Relaxed structures from a DFT study of Ta(NtBu)(NEt2)3 adsorbed on hydroxylated anatase TiO2(001), with 4.7 terminal OH per nm²

They can include metastable forms and reference structures, such as a clean host or a free molecule. Learned potentials proposed many of the starting structures, and made any amorphous part.

A slab (C16H63N4O156TaTi72), relaxed in r2SCAN+rVV10 with the first 126 atoms held:
312
Lattice="16.0162 0 0 0 16.0162 0 0 0 36" pbc="T T F"
H 9.958 5.551 5
H 1.95 13.559 5
H 14.754 0.463 5.51
H 6.746 8.471 5.51
H 10.25 1.409 5.616
H 2.242 9.417 5.616
O 10.219 4.954 5.709
H 6.497 6.484 5.725
O 2.211 12.962 5.709
H 14.505 14.492 5.725
H 12.298 1.502 5.768
O 13.131 2.053 5.821
H 9.249 3.735 5.76
O 5.84 5.739 5.788
O 7.384 7.803 5.818
H 4.29 9.51 5.768
O 5.123 10.061 5.821
H 1.241 11.743 5.76
O 13.848 13.747 5.788
O 15.392 15.811 5.818
O 10.915 0.749 5.883
O 8.667 2.93 5.881
O 2.907 8.757 5.883
O 0.658 10.938 5.881
O 6.492 1.167 6.598
O 1.571 1.506 6.622
O 3.839 3.863 6.621
O 14.852 4.218 6.598
O 1.2 6.479 6.627
O 14.5 9.176 6.598
O 9.579 9.515 6.622
O 11.848 11.871 6.621
O 6.844 12.226 6.598
O 9.208 14.487 6.627
O 12.167 6.858 6.658
O 4.159 14.866 6.658
Ti 13.693 2.987 7.22
Ti 5.073 5.052 7.205
Ti 11.011 5.653 7.233
Ti 5.685 10.995 7.22
Ti 13.081 13.06 7.205
Ti 3.003 13.661 7.233
Ti 0.365 0.361 7.269
Ti 7.715 2.343 7.252
Ti 2.356 7.69 7.28
Ti 8.373 8.369 7.269
Ti 15.723 10.351 7.252
Ti 10.364 15.698 7.28
Ti 5.368 0.027 7.417
Ti 2.706 2.705 7.414
Ti 0.011 5.345 7.405
Ti 13.376 8.035 7.417
Ti 10.714 10.713 7.414
Ti 8.019 13.353 7.405
O 12.133 4.129 7.643
O 9.47 6.822 7.65
O 4.125 12.137 7.643
O 1.462 14.83 7.65
O 6.531 3.824 7.693
O 3.888 6.589 7.657
O 14.539 11.832 7.693
O 11.896 14.597 7.657
O 9.057 1.023 7.778
O 4.028 1.355 7.785
O 14.994 1.624 7.752
O 1.326 3.99 7.78
O 14.694 6.686 7.775
O 1.049 9.031 7.778
O 12.036 9.363 7.785
O 6.986 9.632 7.752
O 9.335 11.998 7.78
O 6.686 14.694 7.775
O 0.06 0.046 9.237
O 10.711 0.019 9.233
O 8.052 2.701 9.218
O 13.377 2.707 9.204
O 5.367 5.364 9.187
O 10.733 5.395 9.197
O 2.703 8.027 9.233
O 8.069 8.054 9.237
O 0.044 10.709 9.218
O 5.369 10.715 9.204
O 2.725 13.403 9.197
O 13.375 13.373 9.187
O 5.392 0.047 9.333
O 2.711 2.708 9.337
O 0.035 5.372 9.328
O 13.4 8.055 9.333
O 10.719 10.716 9.337
O 8.043 13.38 9.328
Ti 6.707 4.029 9.633
Ti 12.032 4.013 9.639
Ti 4.057 6.707 9.639
Ti 9.362 6.693 9.65
Ti 4.024 12.021 9.639
Ti 14.715 12.037 9.633
Ti 1.354 14.701 9.65
Ti 12.065 14.715 9.639
Ti 4.034 1.363 9.728
Ti 9.363 1.35 9.663
Ti 14.718 1.375 9.658
Ti 1.37 4.038 9.727
Ti 14.708 6.693 9.728
Ti 1.355 9.358 9.663
Ti 6.71 9.383 9.658
Ti 12.042 9.371 9.728
Ti 9.378 12.046 9.727
Ti 6.7 14.701 9.728
O 2.705 0.021 10.096
O 8.034 0.018 10.125
O 13.389 0.027 10.058
O 0.03 2.708 10.119
O 5.373 2.7 10.103
O 10.705 2.7 10.059
O 2.707 5.369 10.093
O 8.041 5.367 10.06
O 13.372 5.361 10.093
O 0.026 8.026 10.125
O 5.381 8.035 10.058
O 10.713 8.029 10.096
O 2.697 10.708 10.059
O 8.038 10.716 10.119
O 13.381 10.708 10.103
O 0.033 13.375 10.06
O 5.364 13.369 10.093
O 10.715 13.377 10.093
O 12.047 4.023 11.609
O 9.363 6.7 11.636
O 4.053 12.02 11.603
O 1.35 14.705 11.637
O 4.031 1.366 11.69
O 9.365 1.384 11.693
O 14.706 1.354 11.652
O 1.371 4.02 11.669
O 6.708 4.042 11.683
O 4.061 6.692 11.672
O 14.714 6.689 11.697
O 1.375 9.376 11.694
O 6.695 9.367 11.659
O 12.049 9.369 11.687
O 9.372 12.036 11.664
O 14.738 12.024 11.679
O 6.692 14.71 11.698
O 12.044 14.72 11.675
Ti 2.68 0.017 12.033
Ti 0.023 2.675 12.043
Ti 13.374 5.351 12.029
Ti 10.701 8.024 12.028
Ti 8.03 10.696 12.04
Ti 5.361 13.364 12.031
Ti 13.382 0.012 12.118
Ti 8.049 0.063 12.123
Ti 5.378 2.715 12.13
Ti 10.732 2.694 12.081
Ti 2.712 5.36 12.095
Ti 8.034 5.35 12.094
Ti 5.356 8.027 12.103
Ti 0.056 8.056 12.121
Ti 2.713 10.719 12.078
Ti 13.404 10.719 12.122
Ti 0.007 13.376 12.106
Ti 10.722 13.382 12.086
O 1.348 1.344 12.437
O 14.703 4.016 12.434
O 12.037 6.691 12.419
O 9.386 9.382 12.431
O 6.703 12.033 12.438
O 4.02 14.691 12.421
O 12.033 1.365 12.529
O 9.392 4.066 12.509
O 1.375 6.703 12.53
O 4.047 9.355 12.545
O 1.395 12.054 12.505
O 12.069 12.061 12.531
O 9.363 14.715 12.52
O 14.699 14.684 12.538
O 6.702 1.363 12.582
O 4.048 4.045 12.552
O 6.743 6.735 12.551
O 14.719 9.356 12.572
O 2.691 0.012 13.978
O 0.027 2.691 13.996
O 10.98 2.993 13.988
O 2.384 5.06 13.99
O 13.344 5.335 13.978
O 10.707 8.031 13.975
O 8.048 10.705 13.997
O 3.024 11.026 13.967
O 10.384 13.064 13.968
O 5.327 13.329 13.981
O 13.531 0.215 14.058
O 5.179 2.54 14.082
O 8.173 5.475 14.093
O 15.954 7.892 14.11
O 5.467 8.122 14.114
O 13.21 10.554 14.072
O 0.208 13.489 14.079
O 7.943 15.913 14.115
Ti 12.055 6.708 14.339
Ti 9.392 9.383 14.348
Ti 4.04 14.712 14.342
Ti 1.346 1.34 14.375
Ti 14.705 4.02 14.354
Ti 6.692 12.027 14.357
Ti 12.357 1.699 14.51
Ti 3.676 3.696 14.527
Ti 9.716 4.373 14.466
Ti 1.039 6.359 14.482
Ti 7.003 7.017 14.503
Ti 14.41 9.069 14.546
Ti 4.336 9.694 14.514
Ti 11.719 11.737 14.492
Ti 1.721 12.376 14.461
Ti 9.04 14.373 14.459
Ti 6.391 1.068 14.562
Ti 15.002 15.002 14.571
O 15.837 5.212 15.139
O 10.86 5.575 15.135
O 13.214 7.85 15.136
O 8.207 8.177 15.095
O 7.826 13.225 15.133
O 5.203 15.848 15.137
O 0.22 0.2 15.215
O 2.51 2.476 15.187
O 13.568 2.866 15.174
O 10.551 10.505 15.164
O 5.573 10.836 15.161
O 2.859 13.578 15.16
O 12.327 12.739 15.821
O 10.163 14.917 15.826
H 10.897 0.283 15.948
O 11.444 1.121 15.928
O 9.136 3.376 15.913
O 4.246 4.651 15.915
O 2.107 6.909 15.887
O 3.336 9.164 15.895
O 1.194 11.306 15.877
H 13.155 13.354 15.869
O 14.274 14.295 15.936
O 7.072 1.82 16
H 7.813 2.481 16.034
H 5.051 5.239 15.984
O 6.311 6.175 16.01
H 2.829 8.303 15.96
O 15.123 9.807 15.981
H 15.898 10.437 15.979
H 10.879 14.267 15.967
H 2.78 6.246 16.127
H 1.866 10.625 16.083
H 9.806 2.727 16.194
H 6.946 5.743 16.594
H 1.381 14.752 16.947
H 14.537 1.286 17.121
H 15.145 15.017 17.365
H 14.626 11.501 17.514
H 0.568 13.292 17.503
H 0.864 0.772 17.731
H 12.369 10.446 17.771
C 0.936 14.269 17.821
H 12.425 14.505 17.84
H 13.371 12.605 17.991
H 10.082 13.616 18.033
C 14.856 1.368 18.161
N 15.75 15.079 18.207
C 0.057 0.506 18.42
H 15.089 2.415 18.357
C 13.967 11.753 18.35
H 0.023 9.93 18.475
H 11.344 15.672 18.535
C 13.033 10.586 18.626
H 2.79 13.526 18.56
C 11.816 14.702 18.733
H 14.018 1.083 18.801
H 13.591 9.659 18.763
H 1.201 11.195 18.834
C 10.758 13.617 18.888
C 1.955 14.124 18.928
H 11.22 12.632 18.961
H 2.352 15.09 19.246
C 0.515 10.474 19.282
H 0.425 0.625 19.44
H 12.427 10.764 19.517
N 14.759 12.206 19.502
H 1.533 13.623 19.802
H 10.156 13.777 19.783
Ta 14.541 14.127 19.783
H 1.1 9.757 19.86
N 12.704 14.838 19.9
H 11.711 1.383 20.006
C 15.525 11.173 20.189
H 14.842 10.43 20.62
C 12.145 1.017 20.938
H 13.183 1.351 20.986
H 0.024 11.654 21.023
C 12.069 15.516 21.033
H 11.021 15.203 21.101
N 15.296 14.525 21.328
H 11.599 1.48 21.764
H 12.557 15.181 21.95
H 1.8 15.293 21.887
H 15.922 0.922 22.294
H 1.599 13.588 22.319
C 1.343 14.61 22.605
C 15.839 14.797 22.631
C 15.503 0.224 23.021
H 14.422 0.369 23.053
H 15.441 12.794 23.36
C 15.212 13.825 23.637
H 1.769 14.81 23.591
H 14.127 13.943 23.652
H 15.914 0.462 24.005
H 15.597 14.011 24.642

A slab (C16H63N4O156TaTi72), relaxed in r2SCAN+rVV10 with the first 126 atoms held:
312
Lattice="16.0162 0 0 0 16.0162 0 0 0 36" pbc="T T F"
H 9.958 5.551 5
H 1.95 13.559 5
H 14.754 0.463 5.51
H 6.746 8.471 5.51
H 10.25 1.409 5.616
H 2.242 9.417 5.616
O 10.219 4.954 5.709
H 6.497 6.484 5.725
O 2.211 12.962 5.709
H 14.505 14.492 5.725
H 12.298 1.502 5.768
O 13.131 2.053 5.821
H 9.249 3.735 5.76
O 5.84 5.739 5.788
O 7.384 7.803 5.818
H 4.29 9.51 5.768
O 5.123 10.061 5.821
H 1.241 11.743 5.76
O 13.848 13.747 5.788
O 15.392 15.811 5.818
O 10.915 0.749 5.883
O 8.667 2.93 5.881
O 2.907 8.757 5.883
O 0.658 10.938 5.881
O 6.492 1.167 6.598
O 1.571 1.506 6.622
O 3.839 3.863 6.621
O 14.852 4.218 6.598
O 1.2 6.479 6.627
O 14.5 9.176 6.598
O 9.579 9.515 6.622
O 11.848 11.871 6.621
O 6.844 12.226 6.598
O 9.208 14.487 6.627
O 12.167 6.858 6.658
O 4.159 14.866 6.658
Ti 13.693 2.987 7.22
Ti 5.073 5.052 7.205
Ti 11.011 5.653 7.233
Ti 5.685 10.995 7.22
Ti 13.081 13.06 7.205
Ti 3.003 13.661 7.233
Ti 0.365 0.361 7.269
Ti 7.715 2.343 7.252
Ti 2.356 7.69 7.28
Ti 8.373 8.369 7.269
Ti 15.723 10.351 7.252
Ti 10.364 15.698 7.28
Ti 5.368 0.027 7.417
Ti 2.706 2.705 7.414
Ti 0.011 5.345 7.405
Ti 13.376 8.035 7.417
Ti 10.714 10.713 7.414
Ti 8.019 13.353 7.405
O 12.133 4.129 7.643
O 9.47 6.822 7.65
O 4.125 12.137 7.643
O 1.462 14.83 7.65
O 6.531 3.824 7.693
O 3.888 6.589 7.657
O 14.539 11.832 7.693
O 11.896 14.597 7.657
O 9.057 1.023 7.778
O 4.028 1.355 7.785
O 14.994 1.624 7.752
O 1.326 3.99 7.78
O 14.694 6.686 7.775
O 1.049 9.031 7.778
O 12.036 9.363 7.785
O 6.986 9.632 7.752
O 9.335 11.998 7.78
O 6.686 14.694 7.775
O 0.06 0.046 9.237
O 10.711 0.019 9.233
O 8.052 2.701 9.218
O 13.377 2.707 9.204
O 5.367 5.364 9.187
O 10.733 5.395 9.197
O 2.703 8.027 9.233
O 8.069 8.054 9.237
O 0.044 10.709 9.218
O 5.369 10.715 9.204
O 2.725 13.403 9.197
O 13.375 13.373 9.187
O 5.392 0.047 9.333
O 2.711 2.708 9.337
O 0.035 5.372 9.328
O 13.4 8.055 9.333
O 10.719 10.716 9.337
O 8.043 13.38 9.328
Ti 6.707 4.029 9.633
Ti 12.032 4.013 9.639
Ti 4.057 6.707 9.639
Ti 9.362 6.693 9.65
Ti 4.024 12.021 9.639
Ti 14.715 12.037 9.633
Ti 1.354 14.701 9.65
Ti 12.065 14.715 9.639
Ti 4.034 1.363 9.728
Ti 9.363 1.35 9.663
Ti 14.718 1.375 9.658
Ti 1.37 4.038 9.727
Ti 14.708 6.693 9.728
Ti 1.355 9.358 9.663
Ti 6.71 9.383 9.658
Ti 12.042 9.371 9.728
Ti 9.378 12.046 9.727
Ti 6.7 14.701 9.728
O 2.705 0.021 10.096
O 8.034 0.018 10.125
O 13.389 0.027 10.058
O 0.03 2.708 10.119
O 5.373 2.7 10.103
O 10.705 2.7 10.059
O 2.707 5.369 10.093
O 8.041 5.367 10.06
O 13.372 5.361 10.093
O 0.026 8.026 10.125
O 5.381 8.035 10.058
O 10.713 8.029 10.096
O 2.697 10.708 10.059
O 8.038 10.716 10.119
O 13.381 10.708 10.103
O 0.033 13.375 10.06
O 5.364 13.369 10.093
O 10.715 13.377 10.093
O 12.055 4.014 11.609
O 9.376 6.689 11.634
O 4.03 12.024 11.628
O 1.371 14.704 11.607
O 4.04 1.359 11.694
O 9.377 1.373 11.696
O 14.696 1.361 11.662
O 1.373 4.018 11.664
O 6.721 4.032 11.681
O 4.058 6.696 11.674
O 14.709 6.693 11.697
O 1.38 9.362 11.69
O 6.696 9.365 11.657
O 12.048 9.371 11.687
O 9.373 12.036 11.668
O 14.712 12.054 11.685
O 6.687 14.715 11.696
O 12.045 14.717 11.668
Ti 2.696 0.01 12.032
Ti 0.021 2.679 12.04
Ti 13.374 5.351 12.03
Ti 10.71 8.023 12.027
Ti 8.026 10.691 12.036
Ti 5.346 13.369 12.03
Ti 13.367 0.006 12.102
Ti 8.049 0.054 12.127
Ti 5.389 2.713 12.13
Ti 10.731 2.695 12.085
Ti 2.711 5.363 12.089
Ti 8.04 5.351 12.091
Ti 5.351 8.033 12.106
Ti 0.052 8.06 12.123
Ti 2.691 10.715 12.113
Ti 13.399 10.736 12.124
Ti 0.059 13.359 12.082
Ti 10.712 13.379 12.093
O 1.356 1.345 12.432
O 14.709 4.022 12.434
O 12.045 6.692 12.425
O 9.38 9.37 12.424
O 6.702 12.035 12.419
O 4.005 14.681 12.431
O 4.058 4.048 12.543
O 9.406 4.057 12.507
O 1.368 6.699 12.524
O 6.754 6.726 12.537
O 1.345 12.017 12.504
O 12.052 12.061 12.54
O 9.362 14.714 12.535
O 14.719 14.73 12.521
O 6.706 1.36 12.588
O 12.054 1.354 12.553
O 4.054 9.362 12.552
O 14.721 9.373 12.574
O 0.047 2.709 13.988
O 10.994 2.988 13.99
O 2.375 5.049 13.973
O 13.337 5.322 13.983
O 10.711 8.03 13.976
O 8.036 10.694 13.99
O 2.888 10.9 14.041
O 10.398 13.084 13.989
O 5.351 13.352 13.973
O 0.35 13.705 13.962
O 2.672 16.012 13.985
O 13.464 0.087 14.122
O 5.198 2.557 14.087
O 8.183 5.468 14.087
O 15.954 7.89 14.111
O 5.484 8.109 14.097
O 13.202 10.57 14.076
O 7.933 15.902 14.125
Ti 12.066 6.713 14.346
Ti 9.381 9.367 14.337
Ti 6.69 12.028 14.329
Ti 1.361 1.349 14.352
Ti 14.7 4.011 14.353
Ti 4.027 14.698 14.373
Ti 12.343 1.667 14.524
Ti 3.688 3.711 14.511
Ti 9.729 4.369 14.465
Ti 1.033 6.354 14.473
Ti 7.003 7.008 14.489
Ti 14.421 9.091 14.543
Ti 4.316 9.674 14.535
Ti 11.7 11.727 14.512
Ti 1.692 12.391 14.539
Ti 9.035 14.37 14.486
Ti 15.036 15.016 14.467
Ti 6.386 1.063 14.571
O 0.146 0.227 15.135
O 15.828 5.21 15.137
O 10.865 5.577 15.138
O 13.228 7.857 15.136
O 8.204 8.17 15.096
O 5.544 10.852 15.115
O 7.827 13.204 15.139
O 2.525 2.486 15.154
O 13.58 2.818 15.153
O 10.527 10.502 15.154
O 2.933 13.565 15.241
O 5.197 15.857 15.156
O 11.384 1.123 15.923
O 9.136 3.364 15.9
O 4.218 4.69 15.906
O 2.129 6.872 15.867
O 15.151 9.886 15.93
H 15.824 10.651 15.901
O 0.793 11.782 15.856
O 12.266 12.684 15.908
O 14.543 13.883 15.853
O 10.098 14.909 15.899
H 10.842 0.285 15.978
O 7.067 1.797 16.024
H 7.81 2.456 16.044
H 5.035 5.264 15.976
O 6.329 6.142 15.995
H 2.965 8.229 16.021
O 3.569 9.023 16.011
H 13.136 13.175 15.958
H 15.195 13.166 15.983
H 2.804 6.189 16.058
H 10.788 14.254 16.114
H 9.803 2.71 16.179
H 6.967 5.615 16.491
H 5.59 12.974 16.802
H 2.448 15.587 16.809
H 0.998 9.015 17.219
H 4.464 14.196 17.348
H 2.276 1.23 17.419
H 6.694 15.143 17.423
H 7.005 11.354 17.53
H 1.571 11.514 17.508
H 5.625 10.255 17.595
C 2.615 0.223 17.669
C 5.278 13.553 17.678
H 0.172 15.002 17.686
H 3.687 0.271 17.872
C 6.362 10.782 18.201
H 15.496 10.972 18.21
C 6.434 14.402 18.18
H 15.982 0.616 18.324
C 1.126 8.899 18.294
H 7.329 13.811 18.381
H 1.616 7.942 18.469
H 2.999 9.927 18.456
N 1.521 11.397 18.539
H 15.893 12.666 18.478
C 0.35 15.636 18.555
H 6.989 10.047 18.709
N 4.721 12.63 18.672
H 0.137 8.866 18.751
C 0.071 11.652 18.828
C 1.985 10.01 18.863
C 1.846 15.701 18.877
H 6.152 14.933 19.093
C 5.693 11.681 19.231
N 2.307 14.37 19.192
H 15.81 15.236 19.406
Ta 2.944 12.761 19.507
H 1.796 1.62 19.845
H 6.454 12.226 19.803
H 2.04 9.924 19.953
H 5.173 11.045 19.956
C 2.085 0.595 20.087
C 15.719 11.513 20.289
H 3.14 0.589 20.365
H 14.661 11.746 20.408
H 15.873 10.496 20.655
H 1.492 0.267 20.943
H 0.275 12.197 20.919
H 3.732 10.653 21.232
N 2.904 12.555 21.473
H 1.984 14.349 21.909
C 3.479 11.337 22.051
H 1.581 10.407 22.537
C 2.457 13.538 22.46
H 4.429 11.557 22.555
H 4.364 14.526 22.694
C 2.549 10.598 23.005
H 1.684 13.095 23.1
H 2.991 9.641 23.287
C 3.582 14.094 23.322
H 2.376 11.163 23.921
H 4.035 13.329 23.955
H 3.196 14.877 23.977

A slab (C16H63N4O156TaTi72), relaxed in r2SCAN+rVV10 with the first 126 atoms held:
312
Lattice="16.0162 0 0 0 16.0162 0 0 0 36" pbc="T T F"
H 9.958 5.551 5
H 1.95 13.559 5
H 14.754 0.463 5.51
H 6.746 8.471 5.51
H 10.25 1.409 5.616
H 2.242 9.417 5.616
O 10.219 4.954 5.709
H 6.497 6.484 5.725
O 2.211 12.962 5.709
H 14.505 14.492 5.725
H 12.298 1.502 5.768
O 13.131 2.053 5.821
H 9.249 3.735 5.76
O 5.84 5.739 5.788
O 7.384 7.803 5.818
H 4.29 9.51 5.768
O 5.123 10.061 5.821
H 1.241 11.743 5.76
O 13.848 13.747 5.788
O 15.392 15.811 5.818
O 10.915 0.749 5.883
O 8.667 2.93 5.881
O 2.907 8.757 5.883
O 0.658 10.938 5.881
O 6.492 1.167 6.598
O 1.571 1.506 6.622
O 3.839 3.863 6.621
O 14.852 4.218 6.598
O 1.2 6.479 6.627
O 14.5 9.176 6.598
O 9.579 9.515 6.622
O 11.848 11.871 6.621
O 6.844 12.226 6.598
O 9.208 14.487 6.627
O 12.167 6.858 6.658
O 4.159 14.866 6.658
Ti 13.693 2.987 7.22
Ti 5.073 5.052 7.205
Ti 11.011 5.653 7.233
Ti 5.685 10.995 7.22
Ti 13.081 13.06 7.205
Ti 3.003 13.661 7.233
Ti 0.365 0.361 7.269
Ti 7.715 2.343 7.252
Ti 2.356 7.69 7.28
Ti 8.373 8.369 7.269
Ti 15.723 10.351 7.252
Ti 10.364 15.698 7.28
Ti 5.368 0.027 7.417
Ti 2.706 2.705 7.414
Ti 0.011 5.345 7.405
Ti 13.376 8.035 7.417
Ti 10.714 10.713 7.414
Ti 8.019 13.353 7.405
O 12.133 4.129 7.643
O 9.47 6.822 7.65
O 4.125 12.137 7.643
O 1.462 14.83 7.65
O 6.531 3.824 7.693
O 3.888 6.589 7.657
O 14.539 11.832 7.693
O 11.896 14.597 7.657
O 9.057 1.023 7.778
O 4.028 1.355 7.785
O 14.994 1.624 7.752
O 1.326 3.99 7.78
O 14.694 6.686 7.775
O 1.049 9.031 7.778
O 12.036 9.363 7.785
O 6.986 9.632 7.752
O 9.335 11.998 7.78
O 6.686 14.694 7.775
O 0.06 0.046 9.237
O 10.711 0.019 9.233
O 8.052 2.701 9.218
O 13.377 2.707 9.204
O 5.367 5.364 9.187
O 10.733 5.395 9.197
O 2.703 8.027 9.233
O 8.069 8.054 9.237
O 0.044 10.709 9.218
O 5.369 10.715 9.204
O 2.725 13.403 9.197
O 13.375 13.373 9.187
O 5.392 0.047 9.333
O 2.711 2.708 9.337
O 0.035 5.372 9.328
O 13.4 8.055 9.333
O 10.719 10.716 9.337
O 8.043 13.38 9.328
Ti 6.707 4.029 9.633
Ti 12.032 4.013 9.639
Ti 4.057 6.707 9.639
Ti 9.362 6.693 9.65
Ti 4.024 12.021 9.639
Ti 14.715 12.037 9.633
Ti 1.354 14.701 9.65
Ti 12.065 14.715 9.639
Ti 4.034 1.363 9.728
Ti 9.363 1.35 9.663
Ti 14.718 1.375 9.658
Ti 1.37 4.038 9.727
Ti 14.708 6.693 9.728
Ti 1.355 9.358 9.663
Ti 6.71 9.383 9.658
Ti 12.042 9.371 9.728
Ti 9.378 12.046 9.727
Ti 6.7 14.701 9.728
O 2.705 0.021 10.096
O 8.034 0.018 10.125
O 13.389 0.027 10.058
O 0.03 2.708 10.119
O 5.373 2.7 10.103
O 10.705 2.7 10.059
O 2.707 5.369 10.093
O 8.041 5.367 10.06
O 13.372 5.361 10.093
O 0.026 8.026 10.125
O 5.381 8.035 10.058
O 10.713 8.029 10.096
O 2.697 10.708 10.059
O 8.038 10.716 10.119
O 13.381 10.708 10.103
O 0.033 13.375 10.06
O 5.364 13.369 10.093
O 10.715 13.377 10.093
O 12.048 4.023 11.609
O 9.376 6.691 11.636
O 4.028 12.029 11.627
O 1.359 14.706 11.635
O 4.042 1.361 11.685
O 9.373 1.378 11.693
O 14.707 1.355 11.657
O 1.36 4.036 11.67
O 6.718 4.031 11.681
O 4.055 6.701 11.674
O 14.713 6.688 11.696
O 1.37 9.377 11.693
O 6.702 9.364 11.654
O 12.052 9.369 11.689
O 9.368 12.038 11.662
O 14.724 12.039 11.678
O 6.702 14.701 11.697
O 12.049 14.714 11.67
Ti 2.695 0.01 12.023
Ti 0.015 2.688 12.035
Ti 13.37 5.354 12.03
Ti 10.705 8.021 12.029
Ti 8.03 10.692 12.039
Ti 5.362 13.354 12.028
Ti 13.37 0.011 12.107
Ti 8.052 0.056 12.124
Ti 5.384 2.713 12.127
Ti 10.728 2.698 12.084
Ti 8.036 5.349 12.091
Ti 2.712 5.371 12.095
Ti 5.358 8.035 12.105
Ti 0.057 8.051 12.123
Ti 2.69 10.719 12.114
Ti 13.402 10.722 12.124
Ti 0.029 13.358 12.1
Ti 10.709 13.384 12.086
O 1.385 1.379 12.414
O 14.698 4.016 12.435
O 12.048 6.697 12.426
O 9.386 9.377 12.428
O 6.699 12.027 12.434
O 4.041 14.708 12.415
O 12.05 1.363 12.537
O 4.052 4.048 12.546
O 9.402 4.059 12.511
O 1.376 6.707 12.53
O 6.751 6.72 12.531
O 4.053 9.379 12.547
O 1.375 12.057 12.525
O 12.059 12.059 12.533
O 9.374 14.723 12.528
O 14.719 14.72 12.532
O 6.708 1.36 12.581
O 14.723 9.367 12.579
O 2.691 0.011 13.968
O 0.024 2.681 13.989
O 10.985 2.983 13.992
O 2.401 5.08 13.994
O 13.341 5.327 13.985
O 10.712 8.03 13.975
O 8.04 10.694 13.996
O 10.359 13.047 13.963
O 5.32 13.326 13.978
O 13.467 0.117 14.088
O 5.182 2.536 14.075
O 8.181 5.47 14.087
O 15.939 7.87 14.103
O 5.51 8.131 14.07
O 13.218 10.576 14.082
O 2.852 10.888 14.057
O 0.157 13.504 14.053
O 7.933 15.9 14.116
Ti 1.37 1.359 14.32
Ti 12.068 6.72 14.35
Ti 9.389 9.374 14.344
Ti 4.042 14.707 14.332
Ti 14.687 4.004 14.355
Ti 6.684 12.013 14.355
Ti 12.338 1.669 14.521
Ti 3.692 3.708 14.516
Ti 9.726 4.372 14.47
Ti 1.024 6.348 14.493
Ti 7.013 7.01 14.491
Ti 14.437 9.093 14.549
Ti 4.322 9.662 14.529
Ti 11.705 11.731 14.483
Ti 9.031 14.359 14.476
Ti 14.997 14.989 14.514
Ti 6.392 1.061 14.558
Ti 1.669 12.364 14.555
O 0.176 0.151 15.039
O 15.834 5.182 15.133
O 10.868 5.578 15.135
O 13.229 7.867 15.135
O 8.217 8.163 15.098
O 5.55 10.839 15.142
O 7.81 13.214 15.136
O 2.84 13.568 15.123
O 5.192 15.846 15.137
O 2.513 2.484 15.154
O 13.57 2.821 15.166
O 10.548 10.498 15.153
O 12.26 12.767 15.82
O 11.402 1.103 15.924
O 9.136 3.373 15.909
O 4.264 4.628 15.922
O 2.037 6.877 15.94
O 3.564 8.941 15.934
O 15.209 9.847 15.933
H 13.093 13.317 15.94
O 10.133 14.886 15.859
H 10.866 0.26 15.973
O 7.066 1.819 15.995
H 7.806 2.483 16.033
H 5.053 5.239 15.992
O 6.298 6.191 15.997
H 2.907 8.195 16.011
H 10.834 14.227 16.035
H 15.905 10.551 16.061
O 0.963 11.739 16.096
O 14.32 14.254 16.055
H 9.798 2.719 16.198
H 2.69 6.203 16.201
H 6.923 5.818 16.63
H 1.961 0.1 16.696
H 3.505 11.616 16.8
H 14.709 14.166 16.95
H 1.204 12.073 17.032
H 15.136 0.765 17.208
H 0.481 1.892 17.226
H 14.796 11.94 17.345
H 2.883 14.861 17.497
H 4.147 0.935 17.554
H 1.724 9.911 17.682
C 2.343 15.793 17.673
C 15.751 1.394 17.85
C 3.881 11.69 17.818
H 4.678 10.954 17.93
H 13.204 12.331 17.943
H 4.301 12.691 17.955
H 12.286 14.31 18.137
C 3.288 0.837 18.221
H 2.815 1.818 18.285
H 15.116 2.17 18.282
C 14.228 12.116 18.259
H 13.362 15.687 18.375
H 13.755 10.042 18.517
N 1.221 15.472 18.553
H 2.979 9.284 18.748
C 2.187 10.031 18.661
N 1.714 12.436 18.65
C 2.767 11.439 18.837
N 14.771 13.309 18.935
C 12.814 14.896 18.89
C 0.392 0.595 18.965
C 14.23 10.842 19.088
H 3.652 0.559 19.213
H 15.25 10.529 19.314
Ta 0.674 13.755 19.349
H 1.437 9.833 19.43
H 12.064 15.364 19.532
H 15.626 0.217 19.639
H 0.995 1.278 19.578
C 13.748 14.022 19.718
H 13.683 10.963 20.026
C 3.361 11.558 20.244
H 13.159 13.285 20.282
H 4.173 10.838 20.37
H 3.759 12.56 20.409
H 14.246 14.639 20.477
H 2.606 11.356 21.004
H 3.705 14.805 21.042
H 1.579 0.032 21.137
H 0.345 11.375 21.066
N 1.014 14.036 21.304
H 14.938 12.246 21.645
C 1.729 15.21 21.817
C 15.934 11.899 21.924
C 3.227 15 22.004
C 0.796 13.053 22.36
H 3.684 15.894 22.435
H 15.828 11.172 22.73
H 1.757 12.662 22.721
H 3.443 14.161 22.667
H 1.275 15.5 22.775
H 0.329 13.56 23.217
